Relaxed point defects in PdC2Na2 (P-3m1)

Each is one defect in a periodic cell, named by the atoms that it adds and removes. Nearby atoms may have rearranged, and its site needn't be the most stable one. Unless it was free, the lattice is the bulk crystal's, which may come from another functional.

Na in place of one C atom (C23Na25Pd12, charge -1), loosely relaxed in r2SCAN:
60
Lattice="8.879 0 -5.2457 -4.4395 7.6895 -5.2457 4.4395 7.6895 5.2457" pbc="T T T"
Pd 4.454 7.655 -10.053
C 4.417 7.679 -7.96
C 6.758 11.55 -7.258
C 6.727 3.722 -7.198
C -0.063 7.732 -7.179
Na 4.469 5.018 -6.804
Na 6.744 8.881 -6.847
Na 2.104 9.067 -6.194
Pd 4.426 7.679 -5.899
Pd 6.678 11.416 -5.271
Pd 6.694 3.772 -5.206
Pd -0.086 7.678 -5.181
Na 6.583 6.435 -4.024
Na 2.288 6.457 -3.929
Na 4.436 10.151 -3.932
Na 8.903 10.183 -3.798
Na 6.704 1.252 -3.72
Na 4.203 2.666 -3.722
Na 0.065 10.298 -3.666
Na 9.134 2.604 -3.483
Na -2.255 6.352 -3.525
C 4.446 7.684 -3.486
Na 6.748 13.834 -3.525
C 2.132 3.931 -3.273
C 6.629 11.341 -3.275
C 6.63 3.831 -3.22
C 8.929 7.638 -3.202
C 0.04 7.672 -3.197
C 2.262 11.611 -3.214
C 4.456 7.696 -2.203
C 2.247 3.88 -2.016
C 6.648 3.885 -1.957
C 6.595 11.432 -2.016
C 2.215 11.542 -1.954
C 0.117 7.642 -1.938
C 8.93 7.682 -1.939
Na 11.2 8.883 -1.596
Na 0.053 5.078 -1.477
Na 4.474 5.208 -1.512
Na 6.663 8.913 -1.535
Na 2.297 8.963 -1.469
Na 4.379 12.808 -1.46
Na 8.926 5.155 -1.443
Na 0.021 12.889 -1.261
Na 2.102 1.297 -1.209
Pd 2.337 3.909 -0.022
Pd 6.679 3.971 0.04
Pd 4.482 7.681 -0.036
Pd 2.228 11.484 0.041
Pd 6.567 11.542 -0.027
Pd 0.112 7.634 0.051
Pd 8.913 7.732 0.055
Na 2.329 6.422 1.486
Na 4.468 10.186 1.467
Na 6.648 6.498 1.577
C 2.366 3.934 1.974
C 8.882 7.751 2.049
C 2.27 11.423 2.032
C 4.474 7.694 2.119
C 4.491 7.662 3.402

Na in place of one C atom (C23Na25Pd12, charge +2, atomic moments summing to 0.6 μB), loosely relaxed in r2SCAN:
60
Lattice="8.879 0 -5.2457 -4.4395 7.6895 -5.2457 4.4395 7.6895 5.2457" pbc="T T T"
Pd 4.453 7.668 -10.221
C 4.429 7.665 -8.319
C 6.728 3.788 -7.199
C 0.005 7.705 -7.185
C 6.713 11.52 -7.234
Na 4.441 4.741 -6.807
Na 6.936 9.009 -6.829
Pd 4.415 7.638 -6.462
Na 1.976 9.135 -6.231
Pd 6.721 3.79 -5.207
Pd 2.117 3.927 -5.248
Pd -0.052 7.627 -5.189
Pd 6.646 11.425 -5.245
Pd 2.329 11.63 -5.2
Na 6.668 1.301 -3.86
Na 8.839 10.137 -3.871
Na 6.597 6.434 -3.801
Na 4.225 2.741 -3.722
Na 2.289 6.461 -3.709
Na 4.426 10.15 -3.707
Na 0.128 10.265 -3.703
Na 9.09 2.817 -3.612
Na -2.157 6.289 -3.59
Na 6.513 13.819 -3.581
C 6.683 3.819 -3.214
C 2.152 3.949 -3.244
C 0.015 7.644 -3.203
C 8.893 7.626 -3.205
C 4.452 7.667 -3.162
C 6.624 11.384 -3.249
C 2.282 11.595 -3.207
C 2.29 3.875 -1.991
C 6.727 3.865 -1.951
C 2.201 11.507 -1.951
C 6.572 11.498 -1.991
C 0.078 7.595 -1.943
C 4.463 7.707 -1.9
C 8.897 7.705 -1.945
Na 11.114 8.943 -1.791
Na 0.093 5.054 -1.451
Na 6.671 8.97 -1.453
Na 0.013 12.793 -1.453
Na 2.231 1.319 -1.389
Na 4.519 5.192 -1.416
Na 8.944 5.202 -1.415
Na 2.252 8.929 -1.375
Na 4.334 12.783 -1.404
Pd 2.398 3.854 0.006
Pd 0.048 7.565 0.047
Pd 2.171 11.459 0.045
Pd 4.475 7.712 0.148
Pd 8.925 7.766 0.051
Na 2.261 6.363 1.479
Na 4.457 10.295 1.49
Na 6.713 6.468 1.579
C 2.394 3.859 2
C 8.928 7.785 2.044
C 2.194 11.447 2.033
C 4.471 7.707 2.167
C 4.477 7.687 3.435

Pd in place of one Na atom (C24Na23Pd13, charge +1), loosely relaxed in r2SCAN:
60
Lattice="8.879 0 -5.2457 -4.4395 7.6895 -5.2457 4.4395 7.6895 5.2457" pbc="T T T"
C 4.436 7.903 -8.515
C 6.616 11.522 -7.257
C 0.058 7.707 -7.245
C 4.441 7.721 -7.248
C 6.752 3.79 -7.131
Na 2.295 9.113 -6.897
Na 4.574 5.016 -6.579
Na 6.72 8.945 -6.568
Pd 8.797 0.086 -5.27
Pd 0.073 7.719 -5.255
Pd 4.415 7.672 -5.288
Pd 6.678 11.603 -5.294
Pd 6.796 3.731 -5.129
Pd 9.702 2.066 -3.783
Na 4.46 2.519 -3.803
Na 2.201 6.414 -3.777
Na 6.654 6.362 -3.784
Na -2.204 6.523 -3.781
Na 4.368 10.309 -3.784
Na 8.903 10.26 -3.786
Na -0.116 10.221 -3.747
Na 6.657 14.121 -3.646
C 2.198 3.826 -3.293
C 0.053 7.708 -3.257
C 4.431 7.703 -3.286
C 8.868 7.665 -3.256
C 6.675 11.56 -3.293
C 2.13 11.551 -3.151
C 6.626 3.835 -3.146
C 2.14 3.835 -2.03
C 8.873 7.59 -1.996
C 0.038 7.704 -1.995
C 4.421 7.707 -2.023
C 6.682 11.537 -2.03
C 6.498 3.891 -1.892
C 2.216 11.568 -1.891
Na 8.755 4.95 -1.662
Na 4.373 5.145 -1.538
Na -0.064 5.18 -1.511
Na 6.698 8.922 -1.513
Na 2.2 9.029 -1.488
Na 11.004 8.968 -1.472
Na 0.068 12.809 -1.467
Na 2.254 1.242 -1.445
Na 4.427 12.846 -1.443
Pd 2.068 3.828 -0.035
Pd 8.875 7.574 -0.007
Pd 0.023 7.679 0.002
Pd 4.412 7.695 -0.022
Pd 6.653 11.511 -0.034
Pd 6.487 3.866 0.102
Pd 2.23 11.589 0.103
Na 2.171 6.395 1.53
Na 6.659 6.409 1.465
Na 4.398 10.254 1.566
C 2.002 3.728 1.97
C 4.407 7.668 1.963
C 8.889 7.656 1.985
C 2.235 11.58 2.102
C 4.385 7.696 3.226

Pd in place of one Na atom (C24Na23Pd13, charge +3), loosely relaxed in r2SCAN:
60
Lattice="8.879 0 -5.2457 -4.4395 7.6895 -5.2457 4.4395 7.6895 5.2457" pbc="T T T"
C 4.427 8.44 -8.469
C 4.457 7.955 -7.28
C 6.744 3.689 -7.222
C 0.027 7.645 -7.249
C 6.705 11.54 -7.199
Na 4.559 5.011 -6.676
Na 2.195 8.929 -6.666
Na 6.697 9.014 -6.69
Pd -0.033 7.646 -5.257
Pd 4.497 7.614 -5.316
Pd 8.846 7.62 -5.256
Pd 8.797 0.687 -5.234
Pd 6.956 3.439 -5.232
Pd 2.268 3.813 -5.232
Pd 6.742 11.642 -5.246
Na 4.514 2.49 -3.804
Na 2.191 6.422 -3.791
Na -2.359 6.612 -3.774
Na 4.445 10.231 -3.807
Na 8.858 10.193 -3.821
Na 6.712 6.221 -3.725
Na -0.022 10.188 -3.693
Na 6.77 14.278 -3.704
Pd 9.002 2.931 -3.539
C 4.472 7.606 -3.293
C 8.835 7.613 -3.268
C -0.04 7.661 -3.266
C 6.975 3.493 -3.216
C 2.243 3.799 -3.239
C 2.156 11.556 -3.25
C 6.718 11.615 -3.248
C 2.167 3.731 -1.977
C 6.71 3.706 -1.977
C 4.418 7.638 -2.025
C 8.802 7.585 -2.004
C -0.021 7.67 -2.002
C 6.716 11.541 -1.983
C 2.168 11.592 -1.983
Na 10.93 8.838 -1.756
Na 2.309 1.2 -1.682
Na -0.019 5.129 -1.585
Na 4.337 5.089 -1.479
Na 6.646 8.92 -1.5
Na 2.181 8.993 -1.454
Na 4.466 12.81 -1.525
Na 0.049 13.078 -1.451
Na 8.87 5.089 -1.334
Pd 2.062 3.603 0.023
Pd 6.558 3.83 -0.015
Pd 4.38 7.637 -0.008
Pd 8.848 7.63 -0.012
Pd 2.164 11.618 0.022
Na 2.139 6.276 1.402
Na 6.646 6.418 1.426
Na 4.408 10.26 1.537
C 2.068 3.646 2.039
C 4.371 7.713 2.009
C 8.89 7.655 1.979
C 2.193 11.574 2.021
C 4.384 7.936 3.258

Pd in place of one Na atom (C24Na23Pd13, charge -1), loosely relaxed in r2SCAN:
60
Lattice="8.879 0 -5.2457 -4.4395 7.6895 -5.2457 4.4395 7.6895 5.2457" pbc="T T T"
C 4.475 8.05 -8.446
C 0.09 7.694 -7.259
C 6.692 11.598 -7.259
C 6.735 3.783 -7.223
C 4.482 7.627 -7.244
Na 2.376 9.024 -6.799
Na 6.53 9.078 -6.812
Na 4.555 5.013 -6.645
Pd 8.794 7.74 -5.265
Pd 0.071 7.751 -5.266
Pd 6.738 11.636 -5.253
Pd 6.892 3.672 -5.236
Pd 4.487 7.567 -5.237
Na 4.438 10.257 -3.867
Na 4.578 2.547 -3.788
Na 2.223 6.389 -3.805
Na -2.279 6.537 -3.779
Na 8.893 10.264 -3.803
Pd 8.869 2.564 -3.66
Na 6.667 6.221 -3.734
Na -0.166 10.341 -3.737
Na 6.82 14.201 -3.73
C 0.012 7.746 -3.273
C 8.824 7.67 -3.273
C 2.166 11.551 -3.252
C 6.696 11.574 -3.256
C 6.937 3.638 -3.216
C 2.243 3.809 -3.245
C 4.452 7.646 -3.247
C 2.127 3.804 -1.986
C 6.596 3.829 -2.003
C 8.846 7.603 -2.012
C 4.394 7.663 -1.984
C -0.048 7.751 -2.012
C 6.702 11.504 -1.994
C 2.222 11.58 -1.99
Na 8.85 4.965 -1.561
Na 2.302 1.272 -1.512
Na -0.037 5.193 -1.509
Na 6.639 8.915 -1.501
Na 11.048 8.907 -1.508
Na 2.181 9.011 -1.497
Na 4.493 12.825 -1.498
Na 4.287 5.075 -1.404
Na 0.044 12.978 -1.408
Pd 0.035 0.308 0.017
Pd 1.94 3.715 0.006
Pd 6.548 3.869 0.001
Pd 8.879 7.607 -0.02
Pd 4.362 7.656 0.012
Pd 6.711 11.476 0.003
Pd 2.245 11.615 0.008
Na 6.643 6.416 1.442
Na 2.135 6.293 1.457
Na 4.434 10.259 1.574
C 1.895 3.699 2.027
C 8.92 7.646 1.972
C 4.391 7.693 2.008
C 2.231 11.576 2.01
C 4.453 7.795 3.268

Pd in place of one Na atom (C24Na23Pd13, charge +2, atomic moments summing to 0.9 μB), loosely relaxed in r2SCAN:
60
Lattice="8.879 0 -5.2457 -4.4395 7.6895 -5.2457 4.4395 7.6895 5.2457" pbc="T T T"
C 4.433 8.42 -8.462
C 0.03 7.649 -7.25
C 4.459 7.926 -7.277
C 6.735 3.7 -7.227
C 6.708 11.547 -7.207
Na 4.555 4.999 -6.67
Na 2.2 8.945 -6.674
Na 6.687 9.028 -6.703
Pd 4.505 7.611 -5.311
Pd 8.848 7.633 -5.256
Pd -0.012 7.663 -5.257
Pd 8.817 0.639 -5.236
Pd 6.922 3.47 -5.235
Pd 2.278 3.819 -5.237
Pd 6.755 11.663 -5.246
Na 4.513 2.497 -3.809
Na 2.191 6.416 -3.789
Na -2.337 6.592 -3.782
Na 8.861 10.198 -3.823
Na 4.456 10.255 -3.81
Na 6.706 6.219 -3.722
Na -0.041 10.21 -3.709
Na 6.772 14.278 -3.71
Pd 8.968 2.887 -3.525
C 4.464 7.61 -3.291
C 8.833 7.614 -3.266
C -0.037 7.672 -3.265
C 6.946 3.511 -3.216
C 2.242 3.803 -3.242
C 2.163 11.553 -3.249
C 6.721 11.614 -3.25
C 2.164 3.741 -1.982
C 6.691 3.726 -1.979
C 4.409 7.64 -2.024
C 8.806 7.582 -2.004
C -0.029 7.672 -2.002
C 6.713 11.535 -1.987
C 2.178 11.584 -1.984
Na 2.315 1.218 -1.668
Na 10.945 8.837 -1.731
Na -0.023 5.125 -1.566
Na 4.327 5.078 -1.459
Na 6.646 8.915 -1.494
Na 2.176 8.99 -1.456
Na 4.467 12.809 -1.51
Na 0.048 13.052 -1.456
Na 8.88 5.078 -1.349
Pd 2.041 3.596 0.019
Pd 6.575 3.849 -0.011
Pd 4.386 7.648 -0.008
Pd 8.865 7.625 -0.013
Pd 2.167 11.622 0.018
Na 2.139 6.266 1.404
Na 6.65 6.42 1.422
Na 4.413 10.26 1.535
C 2.052 3.646 2.04
C 4.375 7.705 2.007
C 8.888 7.655 1.978
C 2.191 11.572 2.015
C 4.4 7.914 3.258

Pd in place of one C atom (C23Na24Pd13, charge +2), loosely relaxed in r2SCAN:
60
Lattice="8.879 0 -5.2457 -4.4395 7.6895 -5.2457 4.4395 7.6895 5.2457" pbc="T T T"
C 4.493 6.996 -7.439
C 6.584 3.858 -7.177
C 0.004 7.821 -7.242
C 6.755 11.581 -7.16
Na 2.272 9.036 -6.649
Na 6.877 9.119 -6.549
Na 4.387 4.649 -6.07
Pd 4.535 7.47 -5.617
Pd 0.146 7.841 -5.255
Pd 6.797 3.711 -5.193
Pd 2.312 11.576 -5.178
Pd 6.969 11.76 -5.156
Na 8.993 2.344 -3.885
Na -1.875 6.603 -3.785
Na 0.054 10.317 -3.821
Na 6.297 14.229 -3.772
Na 6.74 6.306 -3.67
Na 2.24 6.412 -3.659
Na 8.898 10.097 -3.679
Na 4.622 10.397 -3.727
Na 4.39 2.616 -3.543
C 4.519 7.709 -3.526
Pd 8.892 13.334 -3.43
C 8.864 7.635 -3.253
C 0.169 7.827 -3.253
C 6.79 3.72 -3.192
C 2.038 3.826 -3.194
C 2.28 11.621 -3.171
C 6.948 11.779 -3.15
C 4.443 7.728 -2.258
C 0.083 7.72 -1.997
C 8.807 7.71 -1.994
C 2.19 3.848 -1.938
C 6.754 3.828 -1.932
C 6.609 11.621 -1.934
C 2.156 11.681 -1.914
Na -0.015 12.86 -1.94
Na 2.147 1.274 -1.557
Na 8.974 5.145 -1.492
Na 6.629 9.024 -1.477
Na 2.175 9.139 -1.531
Na 0.004 5.123 -1.424
Na 4.467 5.112 -1.36
Na 11.058 8.865 -1.369
Na 4.318 12.962 -1.395
Pd 4.388 7.756 -0.236
Pd -0.019 15.027 -0.229
Pd 0.044 7.634 -0.005
Pd 8.721 7.804 -0.005
Pd 2.244 3.825 0.064
Pd 6.408 11.504 0.054
Pd 1.878 11.818 0.085
Na 2.198 6.426 1.404
Na 6.592 6.496 1.39
Na 4.118 10.319 1.506
C 4.364 7.76 1.802
C 8.719 7.826 1.997
C 2.229 3.82 2.071
C 1.863 11.799 2.098
C 4.381 7.733 3.07

Pd in place of one C atom (C23Na24Pd13, charge -2), loosely relaxed in r2SCAN:
60
Lattice="8.879 0 -5.2457 -4.4395 7.6895 -5.2457 4.4395 7.6895 5.2457" pbc="T T T"
Pd 4.468 7.416 -7.953
C -0.08 7.652 -7.289
C 6.762 11.559 -7.275
C 6.712 3.693 -7.236
C 4.37 8.832 -6.767
Na 6.837 8.925 -6.766
Na 2.002 9.105 -6.816
Na 4.433 4.959 -6.555
Pd 0.004 7.657 -5.296
Pd 6.709 11.49 -5.281
Pd 6.682 3.747 -5.24
Pd -4.392 7.68 -5.247
Pd 4.447 7.775 -5.172
Na 4.382 10.255 -3.957
Na 2.246 6.362 -3.904
Na 6.672 6.391 -3.888
Na 6.55 14.034 -3.863
Na 4.389 2.545 -3.836
Na -2.077 6.297 -3.843
Na 8.897 10.203 -3.756
Na 0.019 10.253 -3.787
Na 8.906 2.555 -3.645
C 2.172 3.799 -3.289
C 6.583 3.888 -3.258
C 8.914 7.64 -3.302
C 0.101 7.663 -3.302
C 6.63 11.436 -3.291
C 2.204 11.567 -3.257
C 4.446 7.557 -3.184
C 2.199 3.811 -2.026
C 6.558 3.981 -2
C 0.144 7.633 -2.041
C 8.872 7.64 -2.04
C 6.595 11.41 -2.03
C 2.22 11.496 -1.995
C 4.424 7.647 -1.922
Na 6.597 8.88 -1.572
Na 8.883 5.042 -1.502
Na -0.006 5.081 -1.492
Na 4.369 5.169 -1.54
Na 2.289 8.94 -1.539
Na 4.43 12.773 -1.508
Na 2.195 1.266 -1.407
Na 11.129 8.867 -1.405
Na 0.05 12.839 -1.394
Pd 8.798 7.662 -0.053
Pd 2.229 3.853 -0.035
Pd 6.578 3.956 -0.003
Pd 0.107 7.629 -0.043
Pd 4.431 7.667 0.039
Pd 2.242 11.434 -0.002
Pd 6.578 11.427 -0.033
Na 2.272 6.389 1.5
Na 6.617 6.424 1.509
Na 4.439 10.159 1.538
C 8.795 7.686 1.94
C 2.285 3.885 1.956
C 4.443 7.659 2.008
C 2.261 11.402 1.993
C 4.466 7.67 3.272

Pd in place of one C atom (C23Na24Pd13, charge +3, atomic moments summing to 0.8 μB), loosely relaxed in r2SCAN:
60
Lattice="8.879 0 -5.2457 -4.4395 7.6895 -5.2457 4.4395 7.6895 5.2457" pbc="T T T"
C 4.487 6.938 -7.353
C 6.581 3.873 -7.21
C -0.011 7.805 -7.238
C 6.76 11.618 -7.173
Na 2.229 9.039 -6.606
Na 6.929 9.192 -6.527
Na 4.413 4.634 -5.927
Pd 4.553 7.501 -5.574
Pd 6.828 3.678 -5.229
Pd 0.111 7.798 -5.248
Pd 2.318 11.592 -5.194
Pd 7.062 11.866 -5.177
Na 0.056 10.245 -3.907
Na 8.997 2.414 -3.788
Na 6.753 6.304 -3.653
Na 2.239 6.409 -3.653
Na 4.648 10.444 -3.737
Na 6.289 14.261 -3.729
Na -1.919 6.661 -3.649
Na 8.902 10.094 -3.618
Na 4.387 2.611 -3.47
C 4.516 7.731 -3.506
Pd 8.838 13.254 -3.298
C 6.798 3.711 -3.219
C 2.031 3.812 -3.213
C 8.86 7.649 -3.249
C 0.171 7.804 -3.248
C 2.261 11.639 -3.183
C 7.013 11.85 -3.158
Na -0.038 12.77 -2.337
C 4.425 7.747 -2.24
C 2.191 3.825 -1.957
C 6.759 3.831 -1.958
C 0.081 7.725 -1.99
C 8.825 7.738 -1.99
C 2.108 11.742 -1.931
C 6.641 11.661 -1.948
Na 2.117 1.228 -1.557
Na 2.165 9.162 -1.586
Na 8.996 5.188 -1.46
Na 6.622 9.006 -1.462
Na 0.03 5.138 -1.424
Na 11.137 8.772 -1.386
Na 4.275 12.962 -1.372
Na 4.461 5.125 -1.35
Pd 0.077 14.619 -0.309
Pd 4.356 7.781 -0.228
Pd 2.217 3.8 0.05
Pd 0.029 7.672 0
Pd 8.759 7.858 -0.002
Pd 6.404 11.502 0.029
Pd 1.742 11.968 0.059
Na 2.154 6.429 1.369
Na 6.636 6.533 1.374
Na 4.099 10.349 1.501
C 4.359 7.728 1.798
C 8.732 7.844 1.999
C 2.235 3.818 2.06
C 1.803 11.867 2.087
C 4.419 7.566 3.053

Pd in place of one C atom (C23Na24Pd13, charge +1, atomic moments summing to 0.6 μB), loosely relaxed in r2SCAN:
60
Lattice="8.879 0 -5.2457 -4.4395 7.6895 -5.2457 4.4395 7.6895 5.2457" pbc="T T T"
Pd 5.055 6.011 -8.518
C 0.209 7.82 -7.274
C 6.527 3.945 -7.204
C 4.55 7.23 -7.226
C 6.598 11.445 -7.203
Na 2.448 9.048 -6.897
Na 6.696 8.873 -6.752
Na 4.145 4.781 -6.227
Pd 4.437 7.572 -5.36
Pd 0.421 7.956 -5.299
Pd 6.657 3.769 -5.239
Pd 6.58 11.432 -5.208
Pd 2.229 11.557 -5.22
Na -1.412 6.544 -4.065
Na 8.972 2.463 -3.954
Na 6.716 6.377 -3.772
Na 4.375 10.191 -3.764
Na 6.615 13.991 -3.771
Na 4.356 2.543 -3.665
Na 8.79 10.29 -3.713
Na 0 10.387 -3.739
Na 2.277 6.312 -3.626
C 4.458 7.632 -3.312
C 8.862 7.726 -3.284
C 0.383 7.942 -3.278
C 2.023 3.772 -3.204
C 6.702 3.769 -3.236
C 6.51 11.427 -3.202
C 2.205 11.646 -3.214
C 4.397 7.674 -2.05
C 6.681 3.848 -1.975
C 2.171 3.862 -1.953
C 8.846 7.678 -2.022
C 0.18 7.805 -2.039
C 2.108 11.742 -1.958
C 6.411 11.391 -1.944
Na -0.211 12.853 -1.628
Na 4.396 12.932 -1.616
Na 2.299 1.298 -1.496
Na 8.897 5.103 -1.493
Na 6.617 8.892 -1.516
Na 2.233 9.177 -1.495
Na 4.455 5.127 -1.384
Na -0.019 5.191 -1.346
Na 11.073 8.865 -1.349
Pd 4.35 7.76 -0.054
Pd 0.154 15.173 -0.091
Pd 2.221 3.88 0.035
Pd 8.832 7.652 -0.021
Pd 0.038 7.758 -0.038
Pd 1.953 11.887 0.045
Pd 6.334 11.389 0.063
Na 2.17 6.457 1.406
Na 6.578 6.495 1.446
Na 4.126 10.318 1.582
C 2.183 3.845 2.029
C 8.908 7.704 1.972
C 4.36 7.779 1.956
C 1.918 11.914 2.054
C 4.437 7.791 3.22

Pd in place of one C atom (C23Na24Pd13, charge -1, atomic moments summing to 0.6 μB), loosely relaxed in r2SCAN:
60
Lattice="8.879 0 -5.2457 -4.4395 7.6895 -5.2457 4.4395 7.6895 5.2457" pbc="T T T"
Pd 4.456 7.415 -7.95
C -0.074 7.654 -7.282
C 6.761 11.571 -7.274
C 6.703 3.712 -7.237
C 4.429 8.833 -6.781
Na 6.864 8.967 -6.792
Na 2.031 9.076 -6.803
Na 4.426 4.957 -6.568
Pd 0.005 7.67 -5.289
Pd 6.722 11.5 -5.28
Pd 6.682 3.749 -5.242
Pd 4.443 7.767 -5.181
Na -2.084 6.293 -3.855
Na 2.235 6.356 -3.884
Na 6.674 6.38 -3.864
Na 4.403 10.258 -3.937
Na 6.535 14.025 -3.864
Na 4.388 2.544 -3.824
Na 8.895 10.207 -3.753
Na 0.02 10.259 -3.797
Na 8.909 2.564 -3.652
C 2.171 3.799 -3.288
C 6.596 3.862 -3.257
C 8.906 7.636 -3.296
C 0.078 7.665 -3.296
C 6.631 11.441 -3.291
C 2.206 11.555 -3.257
C 4.446 7.559 -3.191
C 2.2 3.813 -2.026
C 6.563 3.944 -1.999
C 0.123 7.632 -2.036
C 8.862 7.636 -2.035
C 6.596 11.42 -2.03
C 2.224 11.494 -1.997
C 4.424 7.646 -1.932
Na 6.602 8.892 -1.557
Na 8.885 5.036 -1.506
Na -0.007 5.076 -1.486
Na 4.379 5.157 -1.531
Na 2.281 8.94 -1.535
Na 4.428 12.77 -1.513
Na 2.193 1.266 -1.424
Na 11.113 8.871 -1.427
Na 0.053 12.841 -1.4
Pd 0.027 0.009 -0.01
Pd 2.237 3.845 -0.034
Pd 6.593 3.938 -0.004
Pd 0.096 7.634 -0.04
Pd 4.428 7.67 0.032
Pd 8.801 7.662 -0.045
Pd 2.245 11.446 -0.002
Pd 6.583 11.432 -0.033
Na 2.263 6.385 1.503
Na 6.61 6.417 1.505
Na 4.435 10.169 1.538
C 8.797 7.676 1.948
C 2.284 3.882 1.957
C 4.435 7.658 2.004
C 2.256 11.416 1.993
C 4.451 7.676 3.266

C in place of one Na atom (C25Na23Pd12, charge +1), relaxed in r2SCAN:
60
Lattice="8.879 0 -5.2457 -4.4395 7.6895 -5.2457 4.4395 7.6895 5.2457" pbc="T T T"
C 4.451 7.811 -8.403
C 0.104 7.691 -7.291
C 4.49 7.591 -7.162
C 6.73 11.639 -7.166
C 6.821 3.734 -7.139
Na 2.389 9.035 -6.832
Na 6.502 9.112 -6.848
Na 4.559 5.029 -6.712
Pd 0.075 7.728 -5.298
Pd 8.787 7.723 -5.3
Pd 4.504 7.58 -5.167
Pd 2.106 11.532 -5.165
Pd 6.731 11.64 -5.171
Pd 8.871 0.659 -5.126
C 8.901 2.578 -5.107
Pd 7.222 3.499 -5.131
Pd 2.307 3.823 -5.147
Na 4.552 2.502 -3.812
Na -2.242 6.536 -3.808
Na 2.229 6.453 -3.834
Na 4.448 10.248 -3.773
Na 8.833 10.237 -3.836
Na -0.062 10.288 -3.665
Na 6.706 14.145 -3.656
Na 6.659 6.309 -3.64
C 8.813 7.664 -3.306
C -0.009 7.751 -3.307
C 6.759 3.738 -3.155
C 4.451 7.638 -3.16
C 2.183 11.543 -3.159
C 6.691 11.578 -3.168
C 2.239 3.819 -3.147
C 8.816 7.582 -2.045
C -0.07 7.781 -2.046
C 2.076 3.764 -1.896
C 6.55 3.842 -1.917
C 4.408 7.647 -1.896
C 6.721 11.528 -1.906
C 2.189 11.586 -1.895
Na 2.36 1.224 -1.698
Na -0.016 5.274 -1.697
Na 10.953 8.88 -1.701
Na 8.852 4.931 -1.587
Na 4.304 5.078 -1.451
Na 6.643 8.95 -1.451
Na 2.204 9 -1.451
Na 4.465 12.808 -1.46
Na 0.017 12.98 -1.474
Pd 8.88 7.584 -0.053
Pd 1.674 3.539 0.11
Pd 4.394 7.637 0.106
Pd 2.184 11.608 0.108
Na 2.101 6.348 1.417
Na 6.687 6.374 1.412
Na 4.446 10.258 1.539
C 8.916 7.658 1.939
C 2.126 3.831 2.082
C 4.403 7.698 2.105
C 2.241 11.558 2.104
C 4.43 7.889 3.352

C in place of one Na atom (C25Na23Pd12, charge -1), relaxed in r2SCAN:
60
Lattice="8.879 0 -5.2457 -4.4395 7.6895 -5.2457 4.4395 7.6895 5.2457" pbc="T T T"
C 4.517 7.72 -8.419
C 0.153 7.719 -7.293
C 4.504 7.538 -7.17
C 6.7 11.6 -7.174
C 6.782 3.773 -7.144
Na 2.46 9.075 -6.943
Na 6.514 9.07 -6.878
Na 4.583 5.026 -6.665
Pd 8.813 7.729 -5.301
Pd 0.133 7.763 -5.301
Pd 4.484 7.599 -5.175
Pd 2.096 11.524 -5.176
Pd 6.706 11.604 -5.171
Pd 8.884 0.563 -5.148
C 8.779 2.482 -5.121
Pd 7.146 3.504 -5.138
Pd 2.282 3.803 -5.147
Na -2.198 6.523 -3.887
Na 4.546 2.517 -3.842
Na 2.244 6.419 -3.819
Na 4.435 10.249 -3.792
Na 8.859 10.257 -3.825
Na 6.661 6.308 -3.739
Na -0.106 10.336 -3.742
Na 6.754 14.143 -3.718
C 8.847 7.671 -3.307
C 0.043 7.779 -3.308
C 6.683 3.81 -3.175
C 4.455 7.656 -3.175
C 2.189 11.533 -3.176
C 6.684 11.557 -3.167
C 2.21 3.804 -3.14
C 8.846 7.591 -2.044
C -0.034 7.786 -2.045
C 2.06 3.753 -1.883
C 6.51 3.885 -1.927
C 4.39 7.643 -1.911
C 6.714 11.509 -1.902
C 2.224 11.588 -1.912
Na 2.355 1.205 -1.638
Na 8.828 4.919 -1.624
Na -0.036 5.261 -1.632
Na 11.029 8.872 -1.648
Na 6.625 8.913 -1.451
Na 2.206 9.01 -1.487
Na 4.488 12.842 -1.457
Na 4.251 5.05 -1.424
Na 0.028 12.948 -1.43
Pd 8.898 7.584 -0.054
Pd 1.592 3.486 0.107
Pd 4.372 7.626 0.085
Pd 2.224 11.585 0.088
Na 2.134 6.304 1.385
Na 6.686 6.378 1.397
Na 4.439 10.222 1.579
C 8.949 7.664 1.937
C 2.1 3.812 2.067
C 4.431 7.648 2.085
C 2.234 11.557 2.089
C 4.481 7.785 3.342

C in place of one Na atom (C25Na23Pd12, charge +2, atomic moments summing to 0.8 μB), relaxed in r2SCAN:
60
Lattice="8.879 0 -5.2457 -4.4395 7.6895 -5.2457 4.4395 7.6895 5.2457" pbc="T T T"
C 4.459 7.862 -8.406
C 0.113 7.692 -7.287
C 4.495 7.614 -7.171
C 6.702 11.618 -7.171
C 6.86 3.731 -7.137
Na 4.555 5.036 -6.764
Na 2.385 9.022 -6.797
Na 6.524 9.087 -6.804
Pd 0.065 7.747 -5.296
Pd 8.784 7.726 -5.298
Pd 4.499 7.564 -5.178
Pd 6.736 11.656 -5.178
Pd 8.868 0.665 -5.131
C 8.886 2.568 -5.102
Pd 7.238 3.512 -5.129
Pd 2.313 3.842 -5.14
Na 4.56 2.492 -3.791
Na 2.22 6.462 -3.843
Na -2.221 6.552 -3.789
Na 4.445 10.247 -3.77
Na 8.831 10.226 -3.844
Na 6.677 6.338 -3.612
Na -0.063 10.267 -3.621
Na 6.701 14.151 -3.627
C -0.003 7.748 -3.304
C 8.821 7.663 -3.304
C 6.8 3.728 -3.155
C 4.455 7.625 -3.165
C 2.164 11.545 -3.16
C 6.704 11.584 -3.168
C 2.226 3.804 -3.142
C 8.825 7.583 -2.043
C -0.067 7.779 -2.042
C 2.041 3.73 -1.895
C 6.574 3.828 -1.919
C 4.41 7.631 -1.901
C 6.729 11.535 -1.904
C 2.179 11.587 -1.896
Na 2.364 1.197 -1.729
Na 0.002 5.292 -1.722
Na 10.944 8.882 -1.72
Na 8.849 4.951 -1.55
Na 4.309 5.072 -1.496
Na 4.464 12.808 -1.454
Na 0.016 12.968 -1.522
Na 6.645 8.949 -1.446
Na 2.203 8.996 -1.449
Pd 8.883 7.6 -0.05
Pd 1.651 3.512 0.111
Pd 6.526 3.843 0.075
Pd 4.38 7.621 0.108
Pd 2.166 11.624 0.114
Na 2.095 6.346 1.442
Na 6.702 6.38 1.393
Na 4.435 10.258 1.496
C 8.923 7.659 1.943
C 2.076 3.793 2.081
C 4.398 7.713 2.106
C 2.253 11.561 2.109
C 4.426 7.924 3.351
